Relaxed structures: Fm-3m CrN(100) on Pca21 PtGeSe(100)

2 cells of CrN(100) on 1 of PtGeSe(100), with [01-1] along [001]; the film is strained by +4.2% and +2.0% in the plane and −3.5% along its normal. The learned potential PET-MAD placed the film on the substrate, for up to three pairs of terminations. DFT then relaxed up to 6 Å on each side of the interface, with the rest of the substrate held and the rest of the film rigid, and the same atoms of each slab alone.

The interface (44 Cr, 16 Ge, 44 N, 16 Pt and 16 Se atoms), relaxed in r2SCAN+rVV10:
136
Lattice="6.0099 0 0 0 6.0926 0 0 0 60.48" pbc="T T F"
Se 0.684 0.791 7.831
Ge 2.125 3.661 8.208
Pt 0.028 4.569 8.713
Pt 2.97 1.537 8.764
Se 3.7 5.284 9.169
Ge 5.3 2.258 9.258
Ge 2.276 2.285 10.998
Se 0.669 5.269 10.993
Pt 0.014 1.572 11.589
Pt 3.017 4.526 11.683
Se 3.706 0.821 12.334
Ge 5.282 3.793 12.359
Ge 2.297 3.809 13.944
Se 0.693 0.831 13.957
Pt 0.022 4.51 14.606
Pt 3.027 1.583 14.712
Ge 5.302 2.284 15.374
Se 3.698 5.261 15.361
Ge 2.297 2.284 16.963
Se 0.693 5.261 16.975
Pt 0.022 1.583 17.624
Pt 3.027 4.51 17.731
Se 3.698 0.831 18.38
Ge 5.302 3.809 18.393
Se 0.693 0.831 19.994
Ge 2.297 3.809 19.981
Pt 0.022 4.51 20.643
Pt 3.027 1.583 20.75
Ge 5.302 2.284 21.412
Se 3.698 5.261 21.399
Ge 2.297 2.284 23
Se 0.693 5.261 23.013
Pt 0.022 1.583 23.662
Pt 3.027 4.51 23.769
Se 3.698 0.831 24.418
Ge 5.302 3.809 24.43
Ge 2.283 3.819 26.028
Se 0.693 0.819 26.062
Pt 0.001 4.522 26.697
Pt 3.005 1.587 26.767
Ge 5.251 2.32 27.377
Se 3.669 5.269 27.397
Ge 2.223 2.256 29.046
Se 0.658 5.122 29.375
Pt 5.985 1.413 29.578
Pt 3.011 4.462 29.807
Se 3.661 0.728 30.267
Ge 5.031 3.428 30.465
N 5.089 3.092 32.396
Cr 3.463 1.419 32.607
Cr 0.556 1.518 32.589
N 2.032 3.013 32.625
Cr 3.385 4.525 32.555
Cr 0.582 4.64 32.613
N 2.022 6.087 32.674
N 5.096 6.09 32.653
N 0.636 1.532 34.587
N 3.647 1.535 34.624
Cr 2.128 3.034 34.618
Cr 5.128 3.06 34.597
N 0.637 4.563 34.589
N 3.642 4.556 34.604
Cr 2.13 6.092 34.649
Cr 5.124 6.09 34.617
N 5.24 3.045 36.629
Cr 0.726 1.523 36.669
Cr 3.739 1.518 36.665
N 2.227 3.044 36.689
Cr 0.729 4.567 36.672
Cr 3.735 4.566 36.66
N 2.231 6.09 36.696
N 5.238 6.09 36.689
N 0.822 1.522 38.715
N 3.827 1.522 38.715
Cr 2.324 3.045 38.715
Cr 5.329 3.045 38.715
N 0.822 4.568 38.715
N 3.827 4.568 38.715
Cr 2.324 6.091 38.715
Cr 5.329 6.091 38.715
Cr 0.931 1.522 40.716
Cr 3.936 1.522 40.716
N 2.433 3.045 40.716
N 5.438 3.045 40.716
Cr 0.931 4.568 40.716
Cr 3.936 4.568 40.716
N 2.433 6.091 40.716
N 5.438 6.091 40.716
N 1.04 1.522 42.717
N 4.045 1.522 42.717
Cr 2.542 3.045 42.717
Cr 5.547 3.045 42.717
N 1.04 4.568 42.717
N 4.045 4.568 42.717
Cr 2.542 6.091 42.717
Cr 5.547 6.091 42.717
Cr 1.149 1.522 44.718
Cr 4.153 1.522 44.718
N 2.651 3.045 44.718
N 5.656 3.045 44.718
Cr 1.149 4.568 44.718
Cr 4.153 4.568 44.718
N 2.651 6.091 44.718
N 5.656 6.091 44.718
N 1.257 1.522 46.718
N 4.262 1.522 46.718
Cr 2.76 3.045 46.718
Cr 5.765 3.045 46.718
N 1.257 4.568 46.718
N 4.262 4.568 46.718
Cr 2.76 6.091 46.718
Cr 5.765 6.091 46.718
Cr 1.366 1.522 48.719
Cr 4.371 1.522 48.719
N 2.869 3.045 48.719
N 5.873 3.045 48.719
Cr 1.366 4.568 48.719
Cr 4.371 4.568 48.719
N 2.869 6.091 48.719
N 5.873 6.091 48.719
N 1.475 1.522 50.72
N 4.48 1.522 50.72
Cr 2.977 3.045 50.72
Cr 5.982 3.045 50.72
N 1.475 4.568 50.72
N 4.48 4.568 50.72
Cr 2.977 6.091 50.72
Cr 5.982 6.091 50.72
Cr 1.584 1.522 52.721
Cr 4.589 1.522 52.721
N 0.081 3.045 52.721
N 3.086 3.045 52.721
Cr 1.584 4.568 52.721
Cr 4.589 4.568 52.721
N 0.081 6.091 52.721
N 3.086 6.091 52.721

The strained slab of Fm-3m CrN(100) alone (44 Cr and 44 N atoms), relaxed in r2SCAN+rVV10:
88
Lattice="6.0099 0 0 0 6.0926 0 0 0 33.6" pbc="T T F"
Cr 0.495 1.518 6.73
Cr 3.5 1.518 6.73
N 2.085 3.041 6.678
N 5.09 3.041 6.678
Cr 0.495 4.564 6.73
Cr 3.5 4.564 6.73
N 2.085 6.087 6.678
N 5.09 6.087 6.678
N 0.689 1.518 8.677
N 3.694 1.518 8.677
Cr 2.116 3.041 8.704
Cr 5.12 3.041 8.704
N 0.689 4.564 8.677
N 3.694 4.564 8.677
Cr 2.116 6.087 8.704
Cr 5.121 6.087 8.704
Cr 0.746 1.518 10.764
Cr 3.751 1.518 10.764
N 2.265 3.042 10.761
N 5.27 3.042 10.761
Cr 0.746 4.564 10.764
Cr 3.751 4.564 10.764
N 2.265 6.088 10.761
N 5.27 6.088 10.761
N 0.854 1.519 12.799
N 3.859 1.519 12.799
Cr 2.357 3.042 12.799
Cr 5.362 3.042 12.799
N 0.854 4.565 12.799
N 3.859 4.565 12.799
Cr 2.357 6.088 12.799
Cr 5.362 6.088 12.799
Cr 0.963 1.519 14.799
Cr 3.968 1.519 14.799
N 2.466 3.042 14.799
N 5.47 3.042 14.799
Cr 0.963 4.565 14.799
Cr 3.968 4.565 14.799
N 2.466 6.088 14.799
N 5.47 6.088 14.799
N 1.072 1.519 16.8
N 4.077 1.519 16.8
Cr 2.574 3.042 16.8
Cr 5.579 3.042 16.8
N 1.072 4.565 16.8
N 4.077 4.565 16.8
Cr 2.574 6.088 16.8
Cr 5.579 6.088 16.8
Cr 1.181 1.519 18.801
Cr 4.186 1.519 18.801
N 2.683 3.042 18.801
N 5.688 3.042 18.801
Cr 1.181 4.565 18.801
Cr 4.186 4.565 18.801
N 2.683 6.088 18.801
N 5.688 6.088 18.801
N 1.29 1.519 20.802
N 4.294 1.519 20.802
Cr 2.792 3.042 20.802
Cr 5.797 3.042 20.802
N 1.29 4.565 20.802
N 4.294 4.565 20.802
Cr 2.792 6.088 20.802
Cr 5.797 6.088 20.802
Cr 1.398 1.519 22.802
Cr 4.403 1.519 22.802
N 2.901 3.042 22.802
N 5.906 3.042 22.802
Cr 1.398 4.565 22.802
Cr 4.403 4.565 22.802
N 2.901 6.088 22.802
N 5.906 6.088 22.802
N 1.507 1.519 24.803
N 4.512 1.519 24.803
Cr 0.005 3.042 24.803
Cr 3.01 3.042 24.803
N 1.507 4.565 24.803
N 4.512 4.565 24.803
Cr 0.005 6.088 24.803
Cr 3.01 6.088 24.803
Cr 1.616 1.519 26.804
Cr 4.621 1.519 26.804
N 0.114 3.042 26.804
N 3.118 3.042 26.804
Cr 1.616 4.565 26.804
Cr 4.621 4.565 26.804
N 0.114 6.088 26.804
N 3.118 6.088 26.804
